Relaxed structures from a DFT study of the 180° domain wall on (10-10) in wurtzite Al0.667Mg0.167Zr0.167N

They can include metastable forms and reference structures, such as a clean host or a free molecule. Learned potentials proposed many of the starting structures, and made any amorphous part.

The alloy with the wall at one place (Al72Mg18N108Zr18), relaxed in r2SCAN+rVV10:
216
Lattice="10.0048 0 0 0 9.7554 0 -0.013 1.5684 25.3742" pbc="T T T"
N 7.684 8.77 0.812
N 2.699 2.512 0.928
N 7.757 2.538 0.933
N 2.612 8.735 0.939
Mg 9.813 8.716 0.949
Al 4.629 2.464 0.954
Al 9.703 2.472 0.96
N 7.842 5.512 1.003
Al 4.646 5.626 1.034
Al 9.739 5.606 1.008
Al 4.58 8.79 1.021
N 2.776 5.612 1.067
Zr 7.308 0.681 1.76
N 0.05 0.834 1.816
N 5.102 0.752 1.794
Zr 2.1 0.77 1.862
N 0.283 4.01 1.863
N 5.247 3.989 1.93
Al 2.18 4.073 1.906
Al 7.139 4.059 1.871
N 5.103 7.242 1.936
N 0.287 7.065 2.025
Al 2.162 7.125 1.969
Mg 7.18 7.177 1.954
N 7.773 4.2 3.635
N 2.75 4.052 3.689
Al 9.719 4.085 3.696
Al 4.616 7.11 3.747
N 2.685 0.589 3.836
Mg 9.707 0.599 3.837
Al 4.625 4.04 3.776
Al 9.69 7.126 3.828
N 2.732 7.194 3.813
N 7.459 0.542 3.851
Zr 4.784 0.723 3.859
N 7.811 7.164 3.892
N 9.852 2.463 4.612
Mg 2.04 2.419 4.738
Zr 7.566 2.469 4.702
N 0.272 5.555 4.742
Al 2.181 5.556 4.698
N 5.262 5.588 4.702
Al 7.168 5.642 4.712
N 5.29 8.628 4.699
Al 7.21 8.643 4.737
Al 2.094 8.73 4.731
N 5.23 2.508 4.791
N 0.233 8.658 4.796
N 2.823 5.45 6.45
N 7.749 5.494 6.54
N 2.68 8.894 6.505
Al 4.572 2.415 6.636
Al 4.676 5.479 6.556
Al 9.687 5.546 6.584
N 7.696 8.635 6.57
Al 9.697 8.669 6.595
N 2.649 2.3 6.726
Mg 9.879 2.412 6.668
N 7.773 2.499 6.703
Zr 4.689 8.714 6.672
N 5.301 0.795 7.397
N 0.099 0.518 7.547
Al 2.059 0.643 7.474
Zr 7.389 0.722 7.508
N 5.274 3.946 7.511
Al 2.181 4.016 7.48
Al 7.258 7.021 7.512
N 0.08 7.13 7.54
Mg 2.135 7.093 7.504
Al 7.158 4.018 7.562
N 0.311 4.128 7.614
N 5.336 6.977 7.618
N 2.883 4.023 9.216
Al 4.738 3.997 9.349
N 7.789 7.04 9.349
N 2.589 10.294 9.29
Mg 4.675 0.674 9.397
Al 9.803 0.686 9.409
N 7.732 3.938 9.37
Al 9.669 4.007 9.364
Al 4.655 7.093 9.442
Al 9.723 7.074 9.378
N 2.835 7.29 9.372
N 7.829 0.828 9.509
N 0.225 2.351 10.175
Zr 2.284 2.371 10.205
Al 2.152 8.725 10.237
N 5.232 2.421 10.297
N 5.291 5.546 10.327
Al 7.186 5.475 10.291
Mg 2.22 5.62 10.319
Al 7.13 2.421 10.355
N 0.152 5.542 10.356
N 5.321 8.688 10.364
N 0.14 8.771 10.369
Zr 7.347 8.781 10.364
Al 4.808 2.4 12.136
N 7.806 5.42 12.088
Al 4.639 5.502 12.149
N 2.76 8.718 12.071
Al 4.67 8.765 12.134
N 2.898 2.349 12.166
N 7.593 2.298 12.168
Mg 9.655 2.347 12.203
Al 9.757 5.48 12.185
N 2.813 5.64 12.25
Al 9.785 8.81 12.274
N 7.847 8.929 12.385
N 5.333 3.967 12.989
Al 2.177 7.138 13.041
N 5.249 7.185 13.034
Al 7.204 3.881 13.104
Zr 7.294 7.065 13.139
N 0.192 7.17 13.145
N 5.178 10.43 13.082
Al 7.126 10.556 13.128
N 0.132 4.02 13.234
Mg 2.174 3.994 13.193
N 0.295 10.343 13.228
Zr 2.343 10.444 13.174
Al 4.65 7.22 14.839
N 2.765 7.299 14.816
Mg 4.766 3.86 14.938
N 7.797 10.64 14.923
N 7.696 3.954 14.996
Al 9.678 3.973 15.022
Al 4.733 10.496 14.987
Al 9.709 10.531 15.016
N 2.74 3.803 15.15
N 7.876 6.959 15.093
Al 9.807 7.105 15.051
N 2.865 10.563 15.158
N 5.317 8.805 15.645
N 5.087 5.709 15.82
Al 7.169 2.395 15.903
N 0.336 5.555 15.942
Zr 7.436 8.821 15.884
Mg 2.161 8.863 15.908
N 5.316 2.168 16
N 0.232 2.319 15.953
Al 2.193 2.315 16.029
Al 7.033 5.471 15.952
Zr 2.545 5.56 15.993
N 9.977 8.85 15.987
N 7.274 5.465 17.75
N 7.263 2.416 17.837
Al 0.304 5.535 17.84
Zr 4.878 8.842 17.765
N 2.225 2.335 17.949
Al 0.327 2.384 17.869
Al 5.282 2.375 17.872
Mg 5.226 5.514 17.906
Al 0.415 8.824 17.879
N 7.064 8.847 17.868
N 2.377 8.857 18.004
N 2.256 5.54 18.102
N 9.852 7.211 18.63
N 9.717 3.949 18.663
Al 7.843 4.033 18.689
Mg 7.743 7.104 18.749
N 4.629 7.214 18.8
N 9.866 10.447 18.831
Zr 7.775 10.477 18.811
N 4.696 3.804 18.852
Al 2.839 3.895 18.907
Al 2.768 7.158 18.944
Al 2.753 10.559 18.887
N 4.715 10.61 18.895
N 7.205 4.068 20.54
Mg 0.344 3.912 20.641
Al 5.224 3.995 20.64
N 2.377 3.893 20.725
Zr 0.12 7.187 20.687
Mg 5.36 7.184 20.69
N 2.266 10.525 20.726
Al 5.197 10.51 20.721
N 2.237 7.211 20.769
N 7.513 7.243 20.82
N 7.127 10.399 20.762
Al 0.38 10.526 20.752
N 4.706 5.498 21.547
N 4.649 8.942 21.515
Al 2.861 5.509 21.626
Al 7.797 5.563 21.594
Al 2.783 8.867 21.577
Al 7.835 8.864 21.642
N 9.701 2.246 21.687
N 4.862 2.34 21.727
Al 2.873 2.372 21.674
Zr 7.667 2.42 21.707
N 9.686 5.505 21.727
N 9.749 8.999 21.669
N 2.217 5.446 23.409
N 7.337 5.378 23.399
N 2.327 8.948 23.413
N 7.239 9.024 23.404
Al 0.349 2.33 23.509
N 2.244 2.346 23.51
Al 0.336 5.499 23.489
Mg 5.232 5.489 23.47
Al 0.391 8.905 23.482
Zr 5.115 8.898 23.514
Al 5.27 2.381 23.645
N 7.191 2.344 23.742
N 9.816 10.469 24.28
N 9.78 3.923 24.42
Al 2.813 3.972 24.358
Al 7.867 3.961 24.43
Zr 7.584 7.156 24.396
N 9.938 7.235 24.399
Al 2.706 10.498 24.396
Al 7.935 10.473 24.379
N 4.691 3.873 24.503
Mg 2.366 7.168 24.47
N 4.636 10.599 24.533
N 5.259 7.213 24.623
